Relaxed structures from a DFT study of interstitial Fe at the perfect screw dislocation in Si (Fd-3m)

They can include metastable forms and reference structures, such as a clean host or a free molecule. Learned potentials proposed many of the starting structures, and made any amorphous part.

The defect in the dipole's cell (FeSi576, charge +1, net moment 3 μB), relaxed in r2SCAN:
577
Lattice="20.3435 -18.8596 1.9249 19.8426 18.8596 -1.9245 0 0 15.3992" pbc="T T T"
Si 28.892 9.817 -0.957
Si 13.284 8.966 -0.688
Si 26.657 9.08 -0.732
Si 13.279 6.611 -0.624
Si 15.504 9.773 -0.551
Si 24.411 13.011 -0.574
Si 17.762 5.877 -0.459
Si 24.441 5.937 -0.529
Si 19.972 9.041 -0.491
Si 22.194 9.846 -0.534
Si 15.504 12.13 -0.519
Si 22.189 12.205 -0.483
Si 19.98 6.685 -0.448
Si 17.722 12.934 -0.443
Si 17.789 3.524 -0.319
Si 17.702 15.288 -0.313
Si 19.913 16.105 -0.291
Si 13.567 -0.453 0.048
Si 15.731 0.365 -0.029
Si 39.062 0.386 0.009
Si 19.851 18.456 -0.045
Si 5.596 0.441 0.08
Si 28.78 0.547 0.271
Si 24.641 -3.506 0.395
Si 13.503 -2.811 0.359
Si 5.487 2.786 0.357
Si 34.549 3.477 0.378
Si 26.863 -2.7 0.532
Si 32.34 2.643 0.483
Si 11.318 -3.701 0.643
Si 7.719 3.509 0.607
Si 11.307 -6.02 0.717
Si 7.711 5.884 0.703
Si 29.146 -6.673 0.839
Si 30.018 6.671 0.842
Si 30.022 9.032 0.92
Si 9.055 -6.684 1.043
Si 9.927 9.015 0.971
Si 9.926 6.652 1.051
Si 31.359 -5.9 1.187
Si 27.761 6.02 1.176
Si 12.161 9.761 1.193
Si 25.545 9.854 1.239
Si 31.353 -3.523 1.281
Si 27.769 3.7 1.259
Si 14.408 5.846 1.347
Si 25.545 12.218 1.301
Si 6.763 -2.663 1.378
Si 12.203 2.678 1.35
Si 16.631 6.647 1.441
Si 23.32 6.71 1.405
Si 16.625 9.003 1.391
Si 23.318 9.068 1.374
Si 18.845 9.807 1.433
Si 14.381 12.912 1.394
Si 4.544 -3.485 1.5
Si 33.585 -2.804 1.531
Si 25.542 2.793 1.516
Si 14.424 3.488 1.494
Si 21.101 5.905 1.485
Si 18.838 12.163 1.476
Si 21.056 12.969 1.465
Si 10.284 -0.549 1.602
Si 18.911 2.735 1.64
Si 21.123 3.549 1.618
Si 21.029 15.323 1.605
Si 33.472 -0.46 1.812
Si 25.482 0.377 1.824
Si 23.306 -0.392 1.923
Si 2.198 0.417 1.906
Si 12.403 0.354 1.883
Si 18.981 0.385 1.903
Si 35.698 0.359 1.91
Si 16.775 -0.432 1.954
Si 6.675 -0.338 2.027
Si 19.161 -16.122 2.178
Si 21.372 -15.305 2.201
Si 21.274 -3.545 2.21
Si 16.829 -2.785 2.186
Si 21.349 -12.95 2.332
Si 19.087 -6.702 2.338
Si 21.306 -5.898 2.35
Si 14.617 -3.589 2.29
Si 23.485 -2.731 2.257
Si 35.662 2.702 2.261
Si 4.363 3.575 2.284
Si 16.888 -12.218 2.37
Si 23.567 -12.148 2.408
Si 16.877 -9.86 2.422
Si 23.566 -9.79 2.44
Si 19.099 -9.057 2.38
Si 14.631 -5.944 2.419
Si 14.665 -13.021 2.458
Si 25.79 -6.628 2.515
Si 10.154 -2.773 2.511
Si 31.253 3.498 2.537
Si 12.415 -9.09 2.621
Si 25.786 -8.984 2.579
Si 12.416 -6.741 2.629
Si 28.044 -3.5 2.575
Si 28.027 -5.869 2.702
Si 8.813 2.868 2.655
Si 31.161 5.861 2.693
Si 28.799 0.611 2.779
Si 8.71 0.562 2.931
Si 28.894 9.832 2.9
Si 7.935 -5.865 3.035
Si 11.059 5.85 3.044
Si 32.509 -6.747 3.109
Si 29.016 2.948 3.086
Si 26.662 9.087 3.145
Si 7.946 -3.496 3.154
Si 30.241 -2.762 3.223
Si 11.061 3.483 3.183
Si 13.283 6.636 3.232
Si 26.66 6.731 3.155
Si 13.277 8.999 3.168
Si 24.444 5.944 3.326
Si 15.504 9.781 3.3
Si 22.19 9.84 3.313
Si 15.498 12.137 3.331
Si 24.408 13.001 3.265
Si 34.714 -3.592 3.448
Si 17.755 5.87 3.388
Si 19.973 6.679 3.398
Si 19.969 9.035 3.356
Si 22.187 12.197 3.363
Si 17.716 12.941 3.408
Si 3.394 -2.717 3.482
Fe 26.745 2.015 3.463
Si 15.562 2.698 3.475
Si 17.779 3.514 3.527
Si 24.426 3.589 3.459
Si 17.694 15.297 3.541
Si 36.926 -2.786 3.552
Si 22.227 2.755 3.567
Si 19.905 16.108 3.564
Si 26.72 -0.404 3.71
Si 3.241 -0.377 3.821
Si 36.874 -0.432 3.783
Si 15.602 0.356 3.83
Si 22.271 0.41 3.835
Si 39.082 0.385 3.834
Si 19.831 18.458 3.829
Si 13.378 -0.459 3.93
Si 20.085 -0.408 3.858
Si 5.406 0.437 3.899
Si 32.476 0.351 3.853
Si 22.496 -16.093 4.1
Si 18.036 -15.344 4.137
Si 17.947 -3.571 4.126
Si 20.158 -2.759 4.105
Si 30.341 -0.539 4.147
Si 24.639 -3.482 4.247
Si 13.489 -2.803 4.208
Si 5.474 2.795 4.209
Si 18.009 -12.988 4.275
Si 24.689 -12.931 4.335
Si 20.23 -12.179 4.266
Si 20.222 -9.821 4.308
Si 15.754 -6.726 4.332
Si 22.439 -6.657 4.3
Si 17.973 -5.926 4.257
Si 34.532 3.487 4.251
Si 13.551 -12.236 4.43
Si 15.761 -9.082 4.363
Si 22.446 -9.017 4.351
Si 24.665 -5.849 4.397
Si 26.884 -2.711 4.387
Si 32.313 2.671 4.406
Si 26.911 -12.15 4.507
Si 13.542 -9.884 4.499
Si 26.911 -9.795 4.52
Si 11.258 -3.525 4.457
Si 7.658 3.685 4.495
Si 11.266 -5.9 4.554
Si 7.67 6.004 4.569
Si 29.149 -6.687 4.693
Si 30.02 6.651 4.688
Si 29.141 -9.046 4.766
Si 9.93 9.025 4.823
Si 30.02 9.016 4.763
Si 9.051 -6.664 4.902
Si 9.923 6.667 4.896
Si 31.399 -6.017 5.017
Si 27.797 5.894 5.027
Si 31.413 -3.696 5.09
Si 27.854 3.519 5.13
Si 12.158 9.779 5.069
Si 25.53 9.877 5.09
Si 6.773 -2.695 5.198
Si 12.213 2.649 5.227
Si 14.408 5.833 5.195
Si 16.626 9.001 5.239
Si 23.312 9.07 5.223
Si 25.531 12.23 5.155
Si 4.551 -3.502 5.338
Si 14.433 3.471 5.347
Si 21.094 5.909 5.332
Si 16.63 6.642 5.291
Si 23.311 6.712 5.255
Si 18.848 9.806 5.281
Si 18.843 12.164 5.322
Si 14.382 12.914 5.253
Si 21.063 12.972 5.312
Si 33.599 -2.813 5.378
Si 25.54 2.776 5.413
Si 21.04 15.329 5.45
Si 8.69 0.532 5.452
Si 18.902 2.736 5.486
Si 21.113 3.555 5.467
Si 33.653 -0.455 5.686
Si 6.572 -0.371 5.732
Si 18.96 0.384 5.733
Si 25.65 0.416 5.673
Si 16.772 -0.435 5.759
Si 23.428 -0.381 5.764
Si 2.195 0.415 5.805
Si 35.821 0.36 5.763
Si 12.3 0.324 5.877
Si 19.168 -16.125 6.024
Si 21.379 -15.314 6.046
Si 16.822 -2.786 6.027
Si 14.612 -3.595 6.135
Si 21.285 -3.534 6.064
Si 23.502 -2.722 6.119
Si 35.682 2.7 6.107
Si 4.359 3.574 6.14
Si 21.355 -12.958 6.18
Si 16.885 -12.212 6.224
Si 19.1 -9.052 6.233
Si 19.091 -6.695 6.192
Si 21.312 -5.889 6.202
Si 14.663 -13.016 6.323
Si 23.574 -12.156 6.257
Si 16.878 -9.855 6.275
Si 23.566 -9.8 6.29
Si 14.631 -5.949 6.26
Si 12.409 -9.089 6.443
Si 25.793 -9.018 6.422
Si 12.407 -6.732 6.431
Si 25.786 -6.656 6.361
Si 28.024 -3.521 6.43
Si 8.822 2.755 6.361
Si 31.121 3.485 6.437
Si 10.163 -2.882 6.504
Si 28.015 -5.885 6.553
Si 31.135 5.853 6.555
Si 30.354 -0.579 6.67
Si 28.893 9.817 6.743
Si 10.266 -0.577 6.781
Si 7.918 -5.861 6.894
Si 30.266 -2.887 6.939
Si 11.042 5.846 6.886
Si 32.502 -6.724 7.005
Si 7.916 -3.495 7.033
Si 11.03 3.478 7.005
Si 26.655 6.73 6.961
Si 13.284 8.968 7.011
Si 26.659 9.079 6.966
Si 28.915 2.75 7.094
Si 13.279 6.612 7.075
Si 15.504 9.773 7.149
Si 24.411 13.011 7.126
Si 17.762 5.878 7.24
Si 24.438 5.944 7.169
Si 19.972 9.041 7.208
Si 22.194 9.846 7.165
Si 15.504 12.13 7.18
Si 22.189 12.205 7.216
Si 34.709 -3.593 7.304
Si 3.414 -2.719 7.324
Si 15.579 2.707 7.334
Si 24.445 3.594 7.335
Si 19.98 6.685 7.251
Si 17.722 12.933 7.256
Si 36.919 -2.784 7.412
Si 22.234 2.765 7.404
Si 17.789 3.524 7.382
Si 17.702 15.288 7.386
Si 19.913 16.104 7.408
Si 32.393 0.323 7.563
Si 22.274 0.414 7.644
Si 13.568 -0.452 7.749
Si 3.372 -0.376 7.679
Si 20.07 -0.404 7.688
Si 26.668 -0.38 7.708
Si 36.868 -0.434 7.679
Si 15.731 0.365 7.673
Si 39.059 0.386 7.707
Si 19.85 18.456 7.652
Si 5.596 0.441 7.78
Si 22.49 -16.092 7.961
Si 18.047 -15.339 7.983
Si 17.94 -3.565 7.973
Si 20.152 -2.754 7.951
Si 28.782 0.528 7.998
Si 18.015 -12.985 8.122
Si 20.233 -12.18 8.112
Si 22.436 -6.665 8.15
Si 17.965 -5.922 8.106
Si 24.643 -3.509 8.1
Si 13.503 -2.811 8.059
Si 5.487 2.786 8.057
Si 34.527 3.472 8.086
Si 24.69 -12.931 8.195
Si 20.223 -9.824 8.156
Si 15.753 -9.082 8.214
Si 22.444 -9.021 8.199
Si 15.745 -6.725 8.183
Si 24.66 -5.867 8.244
Si 26.864 -2.704 8.245
Si 32.308 2.647 8.209
Si 13.526 -12.23 8.286
Si 13.524 -9.865 8.348
Si 11.318 -3.701 8.343
Si 7.719 3.509 8.307
Si 26.905 -12.13 8.405
Si 26.909 -9.78 8.398
Si 11.307 -6.02 8.417
Si 7.711 5.883 8.403
Si 29.148 -6.679 8.545
Si 30.017 6.673 8.546
Si 29.146 -9.041 8.621
Si 30.023 9.032 8.62
Si 9.056 -6.684 8.742
Si 9.927 9.013 8.673
Si 9.926 6.65 8.751
Si 31.361 -5.904 8.887
Si 27.765 6.009 8.872
Si 12.162 9.76 8.893
Si 25.547 9.852 8.94
Si 31.357 -3.529 8.986
Si 27.751 3.691 8.954
Si 14.409 5.847 9.047
Si 25.545 12.216 9
Si 6.763 -2.663 9.078
Si 12.204 2.679 9.05
Si 16.631 6.647 9.14
Si 23.319 6.713 9.108
Si 16.625 9.003 9.091
Si 23.318 9.07 9.073
Si 18.846 9.807 9.133
Si 14.381 12.911 9.094
Si 4.544 -3.485 9.2
Si 33.587 -2.804 9.232
Si 25.574 2.788 9.242
Si 14.425 3.488 9.194
Si 21.102 5.906 9.184
Si 18.838 12.163 9.176
Si 21.056 12.968 9.165
Si 10.284 -0.549 9.302
Si 18.915 2.736 9.338
Si 21.127 3.551 9.32
Si 21.029 15.322 9.305
Si 33.475 -0.46 9.509
Si 25.494 0.429 9.536
Si 23.329 -0.386 9.62
Si 2.197 0.416 9.605
Si 12.403 0.355 9.583
Si 18.982 0.386 9.607
Si 35.699 0.359 9.608
Si 16.776 -0.431 9.656
Si 6.675 -0.339 9.727
Si 19.16 -16.123 9.879
Si 21.371 -15.306 9.901
Si 21.275 -3.542 9.91
Si 16.83 -2.784 9.886
Si 21.348 -12.951 10.031
Si 19.087 -6.702 10.038
Si 21.305 -5.896 10.049
Si 14.618 -3.589 9.989
Si 23.485 -2.727 9.958
Si 35.656 2.703 9.961
Si 4.363 3.575 9.983
Si 16.883 -12.22 10.07
Si 23.567 -12.149 10.107
Si 16.875 -9.862 10.122
Si 23.566 -9.791 10.14
Si 19.097 -9.058 10.08
Si 14.632 -5.944 10.119
Si 14.659 -13.025 10.161
Si 25.79 -6.63 10.216
Si 10.154 -2.772 10.21
Si 12.415 -9.089 10.321
Si 25.785 -8.985 10.278
Si 12.417 -6.741 10.329
Si 28.042 -3.501 10.287
Si 31.158 3.483 10.255
Si 28.028 -5.869 10.404
Si 8.813 2.868 10.354
Si 31.155 5.848 10.393
Si 28.799 0.561 10.515
Si 8.709 0.562 10.631
Si 28.894 9.831 10.599
Si 7.935 -5.866 10.734
Si 11.059 5.849 10.744
Si 32.51 -6.748 10.81
Si 28.913 2.867 10.787
Si 26.663 9.078 10.844
Si 7.946 -3.497 10.854
Si 30.248 -2.773 10.929
Si 11.061 3.483 10.883
Si 13.283 6.636 10.932
Si 26.661 6.722 10.856
Si 13.277 8.999 10.868
Si 24.44 5.935 11.027
Si 15.504 9.781 11
Si 22.191 9.839 11.014
Si 15.498 12.137 11.032
Si 24.409 13 10.964
Si 34.716 -3.593 11.148
Si 17.756 5.87 11.089
Si 19.975 6.679 11.098
Si 19.97 9.035 11.056
Si 22.187 12.197 11.064
Si 17.717 12.941 11.108
Si 3.394 -2.718 11.182
Si 15.565 2.699 11.175
Si 17.782 3.514 11.227
Si 24.45 3.582 11.155
Si 17.694 15.297 11.241
Si 36.927 -2.786 11.251
Si 22.243 2.766 11.265
Si 19.905 16.108 11.264
Si 26.766 -0.348 11.407
Si 3.24 -0.377 11.52
Si 36.877 -0.433 11.48
Si 15.603 0.357 11.53
Si 22.286 0.416 11.532
Si 39.083 0.384 11.532
Si 19.831 18.458 11.529
Si 13.378 -0.459 11.63
Si 20.097 -0.404 11.559
Si 5.406 0.437 11.598
Si 32.499 0.354 11.557
Si 22.497 -16.094 11.799
Si 18.032 -15.345 11.836
Si 17.949 -3.57 11.826
Si 20.16 -2.755 11.804
Si 30.38 -0.55 11.837
Si 24.635 -3.491 11.943
Si 13.49 -2.803 11.908
Si 5.474 2.795 11.909
Si 34.523 3.488 11.949
Si 18.008 -12.989 11.974
Si 24.689 -12.931 12.034
Si 20.228 -12.18 11.966
Si 20.221 -9.823 12.007
Si 22.443 -9.019 12.05
Si 15.755 -6.726 12.031
Si 22.437 -6.66 11.999
Si 17.973 -5.925 11.956
Si 13.542 -12.241 12.132
Si 15.759 -9.083 12.063
Si 24.66 -5.853 12.095
Si 26.854 -2.671 12.061
Si 32.301 2.679 12.088
Si 26.911 -12.151 12.206
Si 13.54 -9.888 12.199
Si 26.911 -9.796 12.22
Si 11.258 -3.525 12.157
Si 7.658 3.685 12.194
Si 11.266 -5.9 12.253
Si 7.67 6.004 12.269
Si 29.149 -6.688 12.394
Si 30.023 6.656 12.384
Si 29.141 -9.046 12.467
Si 9.93 9.025 12.523
Si 30.022 9.019 12.462
Si 9.051 -6.665 12.601
Si 9.923 6.667 12.596
Si 31.4 -6.022 12.72
Si 27.807 5.892 12.731
Si 31.414 -3.702 12.795
Si 27.814 3.52 12.828
Si 12.158 9.778 12.77
Si 25.531 9.875 12.788
Si 6.773 -2.696 12.898
Si 12.214 2.649 12.927
Si 14.408 5.833 12.895
Si 16.626 9.001 12.939
Si 23.313 9.069 12.925
Si 25.531 12.229 12.854
Si 4.551 -3.502 13.037
Si 14.433 3.471 13.046
Si 21.096 5.908 13.033
Si 16.631 6.642 12.991
Si 23.313 6.711 12.954
Si 18.848 9.806 12.981
Si 18.843 12.164 13.022
Si 14.383 12.913 12.954
Si 21.063 12.972 13.012
Si 33.6 -2.816 13.077
Si 25.589 2.782 13.068
Si 21.04 15.329 13.15
Si 8.69 0.532 13.151
Si 18.907 2.736 13.187
Si 21.119 3.554 13.165
Si 25.682 0.439 13.347
Si 33.67 -0.458 13.384
Si 6.571 -0.372 13.431
Si 18.964 0.384 13.43
Si 16.775 -0.435 13.458
Si 23.458 -0.377 13.459
Si 2.195 0.415 13.505
Si 35.833 0.36 13.465
Si 12.299 0.324 13.576
Si 19.17 -16.125 13.72
Si 21.381 -15.314 13.745
Si 16.823 -2.785 13.726
Si 14.613 -3.594 13.834
Si 21.286 -3.532 13.763
Si 23.502 -2.719 13.813
Si 35.688 2.701 13.797
Si 4.359 3.574 13.839
Si 21.355 -12.958 13.878
Si 16.886 -12.211 13.923
Si 19.1 -9.051 13.932
Si 19.092 -6.695 13.891
Si 21.312 -5.888 13.901
Si 14.664 -13.015 14.021
Si 23.574 -12.155 13.957
Si 16.879 -9.854 13.974
Si 23.566 -9.799 13.989
Si 14.632 -5.948 13.959
Si 12.409 -9.088 14.142
Si 25.793 -9.016 14.122
Si 12.408 -6.731 14.13
Si 25.786 -6.654 14.058
Si 28.011 -3.506 14.104
Si 8.822 2.755 14.061
Si 31.127 3.487 14.132
Si 28.012 -5.872 14.246
Si 10.163 -2.882 14.203
Si 31.139 5.855 14.25
Si 30.365 -0.576 14.36
Si 10.265 -0.577 14.48
Si 7.918 -5.861 14.593
Si 30.257 -2.884 14.634
Si 11.042 5.846 14.586
Si 32.503 -6.726 14.708
Si 7.916 -3.496 14.733
Si 11.03 3.478 14.705
Si 26.655 6.731 14.656
Si 28.915 2.765 14.776
Si 34.71 -3.593 15.004
Si 3.414 -2.719 15.024
Si 15.579 2.706 15.034
Si 24.446 3.579 14.97
Si 36.92 -2.784 15.113
Si 22.235 2.763 15.108
Si 32.404 0.316 15.257
Si 22.28 0.411 15.332
Si 3.371 -0.376 15.378
Si 20.074 -0.406 15.384
Si 26.674 -0.377 15.385
Si 36.872 -0.435 15.382
Si 20.152 -2.756 15.65
Si 22.49 -16.091 15.66
Si 18.051 -15.337 15.678
Si 17.94 -3.565 15.673
Si 18.017 -12.984 15.82
Si 20.235 -12.178 15.811
Si 22.437 -6.664 15.848
Si 17.966 -5.921 15.805
Si 24.69 -12.93 15.894
Si 20.225 -9.823 15.855
Si 15.754 -9.081 15.914
Si 22.445 -9.02 15.898
Si 15.746 -6.724 15.882
Si 24.66 -5.864 15.942
Si 13.529 -12.227 15.984
Si 13.525 -9.863 16.046
Si 26.905 -12.129 16.105
Si 26.909 -9.778 16.097
Si 29.145 -9.037 16.318
